Relaxed structures: TaSi2 on InAlP2(001)

The contact is strained to fit the semiconductor's face, in one or more orientations, and the learned potential PET-MAD chose the terminations. DFT then relaxed each cell, with the semiconductor's middle held.

A periodic cell with two interfaces (Al24In24P56Si63Ta36), relaxed in r2SCAN:
203
Lattice="8.0236 0 0 0 12.0354 0 -2.6846 -4.0118 39.4911" pbc="T T T"
P 2.006 0 0
P 6.018 0 0
P 2.006 4.012 0
P 6.018 4.012 0
P 2.006 8.024 0
P 6.018 8.024 0
In 2.006 2.006 1.552
In 6.018 2.006 1.552
In 2.006 6.018 1.552
In 6.018 6.018 1.552
In 2.006 10.03 1.552
In 6.018 10.03 1.552
P 0 2.006 3.104
P 4.012 2.006 3.104
P 0 6.018 3.104
P 4.012 6.018 3.104
P 0 10.03 3.104
P 4.012 10.03 3.104
Al 0 0 4.398
Al 4.012 0 4.398
Al 0 4.012 4.398
Al 4.012 4.012 4.398
Al 0 8.024 4.398
Al 4.012 8.024 4.398
P 2.005 0.05 5.709
P 6.025 0.019 5.689
P 2 3.985 5.705
P 6.022 4.038 5.705
P 1.998 8.005 5.688
P 6.019 7.974 5.709
In 6.092 2.033 7.237
In 1.927 5.99 7.237
In 2.036 10.041 7.178
In 5.983 10.018 7.18
In 1.973 2.028 7.337
In 6.048 5.995 7.337
P -0.001 10.027 8.648
P 4.089 1.971 8.771
P 3.931 6.052 8.77
P 4.009 10.03 8.778
P -0.035 2.121 8.946
P 0.032 5.898 8.948
Al 0.008 -0.048 9.963
Al 4.008 4.011 9.967
Al -0.013 8.066 9.965
Al 4.016 -0.028 10.102
Al 4.002 8.051 10.1
Al -0.002 4.006 10.618
P 1.944 0.03 11.282
P 6.072 7.992 11.28
P 6.085 -0.328 11.406
P 1.934 8.349 11.409
P 2.405 3.557 11.617
P 5.611 4.463 11.618
P 6.701 1.752 12.381
P 1.309 6.264 12.386
Ta 1.133 1.738 13.039
Ta 4.317 2.492 13.039
Ta 3.694 5.523 13.036
Ta 6.875 6.282 13.037
Ta 6.416 9.718 13.07
Ta 1.593 10.339 13.07
Si 5.322 -0.04 13.834
Si -0.008 4.01 13.791
Si 2.684 8.058 13.832
Si 2.938 0.367 14.312
Si 5.069 7.653 14.309
Si -0.217 -0.393 14.357
Si 2.393 3.639 14.447
Si 5.617 4.38 14.447
Si 0.201 8.414 14.357
Ta 6.697 1.981 15.01
Ta 1.311 6.039 15.013
Ta 4.004 10.027 15.003
Si 1.157 1.725 15.707
Si 4.19 2.295 15.717
Si 3.818 5.722 15.714
Si 6.849 6.296 15.704
Si 6.521 9.745 15.729
Si 1.487 10.312 15.729
Si -0.008 4.011 16.337
Si 5.345 0.015 16.363
Si 2.662 8.003 16.364
Ta -0.214 -0.307 17.122
Ta 2.873 0.325 17.111
Ta 2.444 3.686 17.134
Ta 5.562 4.331 17.134
Ta 5.133 7.697 17.106
Ta 0.199 8.329 17.119
Si 6.678 2.003 17.847
Si 1.33 6.016 17.843
Si 4.003 10.029 17.81
Si 1.582 -1.645 18.521
Si 1.088 1.651 18.527
Si 4.25 2.366 18.524
Si 3.756 5.653 18.52
Si -1.102 6.37 18.517
Si 6.428 9.668 18.513
Ta 5.341 -0.001 19.142
Ta -0.007 4.009 19.141
Ta 2.667 8.023 19.136
Si -0.181 -0.274 19.827
Si 2.839 0.273 19.823
Si 2.488 3.739 19.844
Si 5.52 4.286 19.838
Si 5.168 7.748 19.817
Si 0.167 8.297 19.825
Si 3.999 -2.01 20.45
Si -1.34 2.005 20.456
Si 1.329 6.014 20.453
Ta 1.53 -1.685 21.247
Ta 4.211 2.317 21.236
Ta 3.792 5.704 21.226
Ta -1.132 6.331 21.227
Ta 6.475 9.717 21.231
Ta 1.125 1.681 21.25
Si 5.343 0.001 21.924
Si -0.004 4.009 21.942
Si 2.66 8.022 21.937
Si 5.585 4.369 22.624
Si 5.094 7.662 22.621
Si 0.238 8.379 22.647
Si -0.25 -0.358 22.659
Si 2.911 0.36 22.66
Si 2.419 3.652 22.651
Ta 4.002 -2.011 23.228
Ta -1.344 2.008 23.236
Ta 1.33 6.018 23.257
Si -1.513 -2.284 23.932
Si 4.172 2.28 23.937
Si 3.827 5.76 23.932
Si -1.169 6.278 23.929
Si 1.5 -1.732 23.965
Si 1.159 1.729 23.969
Si 5.34 0 24.532
Si 0 4.024 24.584
Si 2.662 8.008 24.58
Ta 5.526 4.353 25.316
Ta 5.155 7.683 25.315
Ta -0.233 -0.373 25.44
Ta 2.89 0.37 25.443
Ta 2.471 3.657 25.417
Ta 0.188 8.378 25.413
Si 3.999 -2.015 25.947
Si -1.34 2.014 25.951
Si 1.328 6.019 26.036
Si -1.703 -2.396 26.778
Si 1.66 -1.635 26.832
Si 0.996 1.623 26.842
Si 4.359 2.394 26.781
Si 3.724 5.551 26.883
Si -1.064 6.486 26.878
Ta 5.334 0.001 27.201
Ta -0.097 4.036 27.255
Ta 2.758 7.997 27.256
P 5.441 4.142 27.862
P 5.243 7.89 27.862
P -0.347 -0.091 28.083
P 2.99 0.089 28.087
P 2.306 3.956 28.061
P 0.355 8.083 28.058
In 3.281 -2.318 29.515
In -0.625 2.317 29.516
In -0.52 -2.131 29.733
In 3.177 2.132 29.735
In -0.55 5.644 29.65
In 3.201 6.396 29.653
P 5.341 -2.029 31.082
P 5.339 2.03 31.083
P 5.338 6.018 31.085
P 1.442 -1.992 31.297
P 1.214 1.99 31.296
P 1.326 6.017 31.319
Al 5.34 0 32.41
Al 5.31 4.03 32.441
Al 5.366 8.007 32.44
Al 1.328 -0.001 32.558
Al 1.315 3.997 32.563
Al 1.338 8.037 32.564
P -0.711 -0.004 33.792
P 3.367 0.005 33.792
P -0.723 4.016 33.801
P 3.342 4.007 33.806
P -0.689 8.028 33.806
P 3.377 8.02 33.801
In -0.679 -2.006 35.351
In 3.333 -2.006 35.351
In -0.679 2.006 35.351
In 3.333 2.006 35.351
In -0.679 6.018 35.351
In 3.333 6.018 35.351
P 1.327 -2.006 36.903
P 5.339 -2.006 36.903
P 1.327 2.006 36.903
P 5.339 2.006 36.903
P 1.327 6.018 36.903
P 5.339 6.018 36.903
Al 1.327 0 38.197
Al 5.339 0 38.197
Al 1.327 4.012 38.197
Al 5.339 4.012 38.197
Al 1.327 8.024 38.197
Al 5.339 8.024 38.197

A periodic cell with two interfaces (Al24In24P52Si80Ta41), relaxed in r2SCAN:
221
Lattice="-8.0236 0 0 -4.0118 -12.0354 0 0.1842 0.5036 41.59" pbc="T T T"
P -10.029 -8.024 0
P -6.018 -8.024 0
P -6.018 -4.012 0
P -2.006 -4.012 0
P -6.018 0 0
P -2.006 0 0
In -10.029 -10.029 1.552
In -6.018 -10.029 1.552
In -6.018 -6.018 1.552
In -2.006 -6.018 1.552
In -6.018 -2.006 1.552
In -2.006 -2.006 1.552
P -8.024 -10.029 3.104
P -4.012 -10.029 3.104
P -8.024 -6.018 3.104
P -4.012 -6.018 3.104
P -8.024 -2.006 3.104
P -4.012 -2.006 3.104
Al -8.024 -8.024 4.398
Al -4.012 -8.024 4.398
Al -8.024 -4.012 4.398
Al -4.012 -4.012 4.398
Al -4.012 0 4.398
Al 0 0 4.398
P -10.032 -8.054 5.704
P -6.009 -8.008 5.694
P -6.025 -3.997 5.706
P -1.998 -4.011 5.684
P -6.025 -0.017 5.728
P -1.992 0.042 5.69
In -10.022 -6.025 7.22
In -6.037 -6.005 7.246
In -2.008 -1.976 7.193
In -10.024 -10.054 7.301
In -5.913 -9.993 7.267
In -6.051 -2.021 7.313
P -7.939 -10.079 8.753
P -8.042 -6.237 8.815
P -4.004 -5.782 8.768
P -8.111 -2.235 8.8
P -3.96 -1.974 8.765
P -3.969 -9.909 8.86
Al -3.959 -7.797 9.902
Al -8.058 -4.255 10.029
Al -3.898 -0.008 10.031
Al -7.982 -8.207 10.159
Al -4.035 -3.858 10.173
Al -7.565 -1.491 10.989
P -10.019 -11.745 11.082
P -5.826 -8.255 11.295
P -6.139 -3.601 11.257
P -10.098 -8.132 11.386
Ta -3.951 -10.289 11.47
P -1.943 -0.022 11.544
P -1.971 -4.026 11.621
Ta -1.787 -1.937 13.393
Si -7.241 -11.563 13.497
Si -3.134 -9.017 13.504
Ta -9.867 -6.659 13.474
Si -4.511 -6.659 13.476
Si -7.225 -6.642 13.512
Si -7.238 -1.926 13.55
Si -4.409 -1.917 13.546
Ta -9.877 -11.564 13.571
Si -4.49 -11.569 13.63
Si -8.424 -9.187 13.583
Ta -5.814 -9.124 13.618
Si -8.451 -4.318 13.623
Ta -5.85 -4.305 13.646
Si -3.269 -4.317 13.565
Si -8.502 -6.767 15.712
Si -3.195 -6.638 15.718
Si -8.514 -1.991 15.723
Si -3.174 -1.839 15.716
Si -8.506 -11.608 15.763
Ta -5.861 -11.514 15.776
Si -11.215 -11.446 15.761
Si -4.47 -9.2 15.765
Ta -9.853 -9.119 15.763
Si -7.204 -9.057 15.767
Ta -5.842 -6.741 15.754
Si -4.481 -4.396 15.799
Si -7.199 -4.251 15.79
Ta -1.836 -4.32 15.774
Ta -5.834 -1.919 15.751
Ta -7.843 -10.333 17.942
Si -9.12 -7.908 17.942
Ta -7.849 -5.518 17.948
Ta -7.85 -0.701 17.938
Si -5.112 -0.698 17.948
Si -10.579 -10.329 17.952
Si -5.109 -10.317 17.952
Si -6.559 -7.92 17.961
Ta -3.823 -7.919 17.952
Si -5.11 -5.522 17.954
Si -2.557 -5.525 17.95
Si -6.567 -3.1 17.955
Ta -3.833 -3.099 17.951
Si -1.101 -3.097 17.955
Si -2.554 -0.711 17.954
Si -7.195 -11.59 20.141
Ta -9.845 -11.531 20.143
Si -4.47 -11.466 20.137
Si -3.188 -9.186 20.14
Si -8.484 -9.061 20.137
Ta -5.836 -9.12 20.15
Si -7.198 -6.774 20.14
Ta -9.847 -6.716 20.146
Si -4.471 -6.652 20.143
Si -3.184 -4.372 20.134
Ta -5.835 -4.305 20.139
Si -8.485 -4.242 20.136
Si -7.198 -1.957 20.137
Si -4.47 -1.837 20.141
Ta -1.822 -1.901 20.151
Ta -9.849 -9.12 22.346
Ta -5.833 -6.718 22.346
Si -3.183 -6.654 22.35
Si -4.474 -4.366 22.347
Ta -1.823 -4.304 22.343
Si -7.196 -4.242 22.348
Ta -5.832 -1.897 22.347
Si -8.487 -11.59 22.354
Si -11.204 -11.464 22.354
Ta -5.834 -11.529 22.352
Si -4.476 -9.187 22.355
Si -7.198 -9.065 22.354
Si -8.483 -6.776 22.35
Si -8.48 -1.953 22.354
Si -3.182 -1.832 22.355
Si -10.574 -10.324 24.538
Si -9.108 -7.922 24.521
Si -6.56 -7.925 24.533
Ta -3.826 -7.92 24.546
Ta -7.839 -5.509 24.54
Si -5.102 -5.517 24.529
Si -2.552 -5.5 24.529
Si -6.571 -3.099 24.519
Ta -3.829 -3.1 24.545
Si -1.096 -3.095 24.532
Si -5.105 -0.694 24.537
Ta -7.84 -10.331 24.551
Si -5.106 -10.335 24.556
Ta -7.841 -0.688 24.552
Si -2.549 -0.685 24.555
Ta -9.845 -11.528 26.708
Si -3.158 -9.187 26.746
Si -8.493 -9.051 26.746
Ta -5.828 -9.105 26.735
Si -7.2 -6.812 26.732
Ta -9.852 -6.738 26.687
Si -4.494 -6.672 26.724
Ta -5.827 -4.28 26.687
Si -3.16 -4.346 26.724
Si -8.478 -4.207 26.731
Si -7.185 -1.967 26.745
Ta -1.827 -1.914 26.734
Si -4.497 -1.833 26.744
Si -7.2 -11.597 26.774
Si -4.467 -11.456 26.774
Si -7.227 -9.4 28.913
Si -4.438 -9.37 28.9
Ta -9.842 -9.175 28.927
Ta -5.841 -6.713 28.907
Si -8.513 -6.5 28.853
Si -3.166 -6.517 28.851
Si -7.164 -4.518 28.853
Si -4.489 -4.502 28.85
Ta -1.814 -4.305 28.906
Ta -5.837 -1.845 28.925
Si -8.451 -1.617 28.912
Si -3.217 -1.648 28.899
Si -11.159 -11.528 29.008
Si -8.531 -11.526 29.007
Ta -5.834 -11.527 29.01
P -7.843 -7.894 30.448
P -7.839 -3.125 30.448
P -3.803 -7.9 30.463
P -3.85 -3.12 30.462
In -5.816 -10.036 31.645
In -5.828 -5.665 31.622
In -1.827 -5.359 31.622
In -1.838 -0.987 31.645
In -9.841 -9.834 31.756
In -5.836 -1.187 31.756
P -7.839 -5.512 33.238
P -3.827 -5.511 33.245
P -7.787 -9.591 33.298
P -3.862 -9.599 33.309
P -7.89 -1.435 33.297
P -3.792 -1.426 33.308
Al -7.833 -7.527 34.55
Al -3.827 -7.529 34.555
Al -7.846 -3.498 34.55
Al -3.827 -3.495 34.557
Al -7.833 -11.525 34.666
Al -3.833 -11.536 34.665
P -9.845 -11.531 35.931
P -5.833 -11.531 35.947
P -9.841 -7.53 35.868
P -5.832 -7.519 35.877
P -5.838 -3.497 35.868
P -1.823 -3.508 35.877
In -9.845 -9.526 37.45
In -5.833 -9.526 37.45
In -9.845 -5.514 37.45
In -5.833 -5.514 37.45
In -5.833 -1.502 37.45
In -1.822 -1.502 37.45
P -7.839 -9.526 39.002
P -3.828 -9.526 39.002
P -7.839 -5.514 39.002
P -3.828 -5.514 39.002
P -7.839 -1.502 39.002
P -3.828 -1.502 39.002
Al -7.839 -11.532 40.296
Al -3.828 -11.532 40.296
Al -7.839 -7.52 40.296
Al -3.828 -7.52 40.296
Al -7.839 -3.508 40.296
Al -3.828 -3.508 40.296

A periodic cell with two interfaces (Al24In24P54Si56Ta33), relaxed in r2SCAN:
191
Lattice="8.0236 0 0 0 12.0354 0 0.9828 -0.0331 38.0051" pbc="T T T"
P 2.006 0 0
P 6.018 0 0
P 2.006 4.012 0
P 6.018 4.012 0
P 2.006 8.024 0
P 6.018 8.024 0
In 2.006 2.006 1.552
In 6.018 2.006 1.552
In 2.006 6.018 1.552
In 6.018 6.018 1.552
In 2.006 10.029 1.552
In 6.018 10.029 1.552
P 4.012 2.006 3.104
P 8.024 2.006 3.104
P 4.012 6.018 3.104
P 8.024 6.018 3.104
P 4.012 10.03 3.104
P 8.024 10.03 3.104
Al 4.012 0 4.398
Al 8.024 0 4.398
Al 4.012 4.012 4.398
Al 8.024 4.012 4.398
Al 4.012 8.024 4.398
Al 8.024 8.024 4.398
P 2.001 0.029 5.708
P 6.021 0.034 5.684
P 2.002 3.986 5.713
P 6.022 4.03 5.713
P 2.002 7.983 5.683
P 6.022 7.988 5.707
In 1.979 10.01 7.174
In 6.043 10.042 7.175
In 2.003 2.012 7.316
In 6.007 2.027 7.255
In 2.016 5.988 7.254
In 6.02 6.004 7.315
P 4.011 10.022 8.637
P 8.023 10.021 8.752
P 4.04 2.038 8.867
P 7.981 1.979 8.872
P 3.983 5.973 8.865
P 8.066 6.027 8.871
Al 4.051 8.08 10.001
Al 3.971 11.963 10.001
Al 8.024 4.004 10.122
Al 8.02 8.082 10.139
Al 8.026 11.958 10.139
Al 4.013 4.006 10.257
P 2.099 8.544 11.254
P 5.922 11.494 11.254
P 2.041 0.029 11.379
P 5.982 7.969 11.379
P 1.866 3.683 11.631
P 6.157 4.311 11.63
Si 5.804 0.723 13.046
Si 2.211 7.272 13.043
Si 5.094 2.944 13.148
Si 2.924 5.052 13.145
Ta 5.542 9.699 13.144
Ta 2.476 10.333 13.145
Ta 2.749 1.675 13.173
Ta 7.838 2.485 13.187
Ta 8.203 5.511 13.188
Ta 5.269 6.323 13.17
Si 8.019 10.017 13.916
Si 1.107 0.236 14.482
Si 6.906 7.757 14.485
Si 3.88 8.262 14.502
Si 4.138 11.768 14.504
Si 1.484 3.722 14.655
Si 6.53 4.276 14.655
Ta 4.006 3.996 15.272
Ta 1.322 8.062 15.309
Ta 6.695 11.968 15.313
Si 2.939 1.613 15.804
Si 7.746 2.318 15.84
Si 8.294 5.674 15.842
Si 5.072 6.383 15.806
Si 5.593 9.635 15.831
Si 2.419 10.394 15.834
Si 5.348 1.998 16.521
Si 2.666 5.995 16.521
Si 8.02 10.014 16.525
Ta 6.88 7.672 17.25
Ta 3.769 8.33 17.228
Ta 4.247 11.702 17.233
Ta 1.137 0.322 17.25
Ta 1.533 3.676 17.267
Ta 6.476 4.313 17.269
Si 6.696 -0.011 18.045
Si 4.006 3.996 18.029
Si 1.321 8.007 18.04
Si 2.502 10.297 18.649
Si 2.85 1.713 18.659
Si 7.841 2.262 18.666
Si 8.194 5.735 18.662
Si 5.165 6.281 18.666
Si 5.523 9.727 18.653
Ta 5.344 1.988 19.331
Ta 2.667 6.002 19.341
Ta 8.028 10.021 19.34
Si 1.097 0.348 19.967
Si 1.583 3.632 19.98
Si 6.434 4.355 19.976
Si 6.91 7.655 19.966
Si 3.755 8.372 19.959
Si 4.261 11.655 19.956
Si 6.687 -0.008 20.648
Si 1.323 8.019 20.641
Si 4.009 3.994 20.661
Ta 2.905 1.672 21.366
Ta 7.806 2.304 21.382
Ta 8.227 5.689 21.367
Ta 5.124 6.309 21.375
Ta 5.559 9.706 21.35
Ta 2.467 10.329 21.366
Si 2.661 5.996 22.122
Si 8.016 10.024 22.113
Si 5.353 2.004 22.157
Si 1.181 0.279 22.761
Si 1.502 3.704 22.791
Si 6.501 4.277 22.767
Si 6.834 7.702 22.789
Si 3.829 8.285 22.788
Si 4.209 11.744 22.752
Ta 1.311 8.015 23.377
Ta 6.716 0.014 23.505
Ta 4.005 4.014 23.483
Si 2.988 1.608 24.113
Si 7.739 2.408 24.137
Si 8.252 5.636 24.112
Si 5.651 9.639 24.061
Si 2.465 10.382 24.124
Si 5.014 6.424 24.201
Si 2.598 5.975 24.699
Si 8.115 10.029 24.664
Si 5.33 2.024 24.814
Ta 1.119 0.354 25.421
Ta 6.39 4.373 25.423
Ta 6.916 7.746 25.446
Ta 4.447 11.645 25.437
Ta 1.623 3.626 25.463
Ta 3.537 8.258 25.493
P 1.172 8.191 25.988
P 4.032 3.992 26.186
P 6.822 0.164 26.43
P 5.426 9.469 26.401
P 7.935 3.912 27.224
P 2.706 11.782 27.154
In 3.134 6.311 27.835
In 2.703 2.162 27.979
In 6.984 6.285 27.992
In 3.057 9.481 28.256
In 7.096 10.195 28.259
In 6.893 1.94 28.356
P 1.076 6.021 29.529
P 4.759 2.027 29.646
P 5.011 5.997 29.631
P 0.941 1.916 29.836
P 1.037 9.911 29.786
P 5.036 9.993 29.801
Al 0.952 4.036 30.946
Al 4.926 0.014 30.989
Al 4.951 4.022 30.971
Al 0.998 7.883 31.014
Al 5.036 7.941 31.022
Al 1 11.957 31.069
P 2.952 3.992 32.296
P 6.972 3.995 32.282
P 3.011 7.987 32.313
P 7.029 7.965 32.329
P 6.962 12.004 32.295
P 2.985 11.994 32.351
In 2.989 1.973 33.865
In 7 1.973 33.865
In 2.989 5.985 33.865
In 7 5.985 33.865
In 2.989 9.996 33.865
In 7 9.996 33.865
P 0.983 1.973 35.417
P 4.995 1.973 35.417
P 0.983 5.985 35.417
P 4.995 5.985 35.417
P 0.983 9.996 35.417
P 4.995 9.996 35.417
Al 0.983 -0.033 36.711
Al 4.995 -0.033 36.711
Al 0.983 3.979 36.711
Al 4.995 3.979 36.711
Al 0.983 7.991 36.711
Al 4.995 7.991 36.711
